Relaxed structures: Fm-3m MgO(100) on P4/nmm NdOBr(001)

2 cells of MgO(100) on 1 of NdOBr(001), with [010] along [100]; the film is strained by −3.3% and −3.3% in the plane and +2.1% along its normal. The learned potential PET-MAD placed the film on the substrate, for up to three pairs of terminations. DFT then relaxed up to 6 Å on each side of the interface, with the rest of the substrate held and the rest of the film rigid, and the same atoms of each slab alone.

The interface (6 Br, 18 Mg, 6 Nd and 24 O atoms), relaxed in r2SCAN+rVV10:
54
Lattice="4.0469 0 0 0 4.0469 0 0 0 56" pbc="T T F"
Br 2.022 0.003 7.53
Nd 0.001 2.024 9.158
O 0.004 0.002 10.396
O 2.028 2.025 10.394
Nd 2.025 0.002 11.636
Br 0 2.023 13.171
Br 2.023 0 15.282
Nd 0 2.023 16.797
O 0 0 17.977
O 2.023 2.023 17.977
Nd 2.023 0 19.157
Br 0 2.023 20.671
Br 2.023 0 22.783
Nd 4.046 2.024 24.298
O 4.046 0.001 25.478
O 2.023 2.024 25.478
Nd 2.023 0.001 26.654
Br 4.046 2.026 28.243
Mg 2.013 0.024 31.422
O 4.036 0.023 31.359
O 2.013 2.047 31.359
Mg 4.036 2.047 31.369
O 2.013 0.024 33.532
Mg 4.036 0.024 33.526
Mg 2.013 2.047 33.526
O 4.036 2.047 33.529
Mg 2.012 0.024 35.678
O 4.036 0.024 35.676
O 2.012 2.047 35.676
Mg 4.036 2.047 35.675
O 2.012 0.024 37.822
Mg 4.036 0.024 37.822
Mg 2.012 2.048 37.822
O 4.036 2.048 37.822
Mg 2.012 0.024 39.959
O 4.036 0.024 39.959
O 2.012 2.048 39.959
Mg 4.036 2.048 39.959
O 2.012 0.024 42.096
Mg 4.036 0.024 42.096
Mg 2.012 2.048 42.096
O 4.036 2.048 42.096
Mg 2.012 0.023 44.237
O 4.035 0.023 44.216
O 2.011 2.046 44.216
Mg 4.035 2.046 44.237
O 2.011 0.022 46.349
O 4.034 2.045 46.349
Mg 4.034 0.022 46.369
Mg 2.011 2.045 46.369
Mg 2.011 0.021 48.499
O 4.035 0.021 48.508
O 2.011 2.044 48.508
Mg 4.035 2.044 48.499

The strained slab of Fm-3m MgO(100) alone (18 Mg and 18 O atoms), relaxed in r2SCAN+rVV10:
36
Lattice="4.0469 0 0 0 4.0469 0 0 0 30.24" pbc="T T F"
O 4.036 0.027 6.526
O 2.013 2.05 6.526
Mg 2.013 0.027 6.562
Mg 4.036 2.05 6.562
O 2.013 0.027 8.696
Mg 4.036 0.027 8.69
Mg 2.013 2.05 8.69
O 4.036 2.05 8.696
Mg 2.013 0.027 10.838
O 4.036 0.027 10.839
O 2.013 2.05 10.839
Mg 4.036 2.05 10.838
O 2.013 0.027 12.983
Mg 4.037 0.027 12.983
Mg 2.013 2.051 12.983
O 4.037 2.051 12.983
Mg 2.013 0.027 15.12
O 4.037 0.027 15.12
O 2.013 2.051 15.12
Mg 4.037 2.051 15.12
O 2.013 0.027 17.257
Mg 4.037 0.027 17.257
Mg 2.013 2.051 17.257
O 4.037 2.051 17.257
Mg 2.012 0.026 19.398
O 4.035 0.026 19.377
O 2.012 2.049 19.377
Mg 4.036 2.049 19.398
O 2.011 0.025 21.51
Mg 4.035 0.025 21.53
Mg 2.012 2.048 21.53
O 4.035 2.048 21.51
Mg 2.012 0.024 23.66
O 4.035 0.024 23.669
O 2.012 2.047 23.669
Mg 4.035 2.047 23.66
